Relaxed crystal structures

CoPd7 (I4/mmm), relaxed in r2SCAN:
{"group": "I4/mmm", "cell": {"a": 3.863, "c": 15.661}, "sites": [["Co", "2a", 0, 0, 0], ["Pd", "2b", 0, 0, 0.5], ["Pd", "4e", 0, 0, 0.2513], ["Pd", "8g", 0, 0.5, 0.121]]}

Th2Mn2Co15 (R-3m), relaxed in r2SCAN:
{"group": "R-3m", "cell": {"a": 8.392, "c": 12.321}, "sites": [["Th", "6c", 0, 0, 0.3492], ["Mn", "6c", 0, 0, 0.1037], ["Co", "9d", 0.5, 0, 0.5], ["Co", "18f", 0.2816, 0, 0], ["Co", "18h", 0.168, 0.832, 0.1837]]}

HfTi2MnCo8 (R3m), relaxed in r2SCAN:
{"group": "R3m", "cell": {"a": 4.748, "c": 23.325}, "sites": [["Hf", "3a", 0, 0, 0], ["Ti", "3a", 0, 0, 0.1279], ["Ti", "3a", 0, 0, 0.5051], ["Mn", "3a", 0, 0, 0.6259], ["Co", "3a", 0, 0, 0.314], ["Co", "3a", 0, 0, 0.8142], ["Co", "9b", 0.1659, 0.8341, 0.3991], ["Co", "9b", 0.1677, 0.8323, 0.8965]]}

Sc3MgCo8 (R3m), relaxed in r2SCAN:
{"group": "R3m", "cell": {"a": 4.877, "c": 23.757}, "sites": [["Sc", "3a", 0, 0, 0], ["Sc", "3a", 0, 0, 0.1273], ["Sc", "3a", 0, 0, 0.5046], ["Mg", "3a", 0, 0, 0.6277], ["Co", "3a", 0, 0, 0.3138], ["Co", "3a", 0, 0, 0.8146], ["Co", "9b", 0.1669, 0.8331, 0.3973], ["Co", "9b", 0.1648, 0.8352, 0.8982]]}
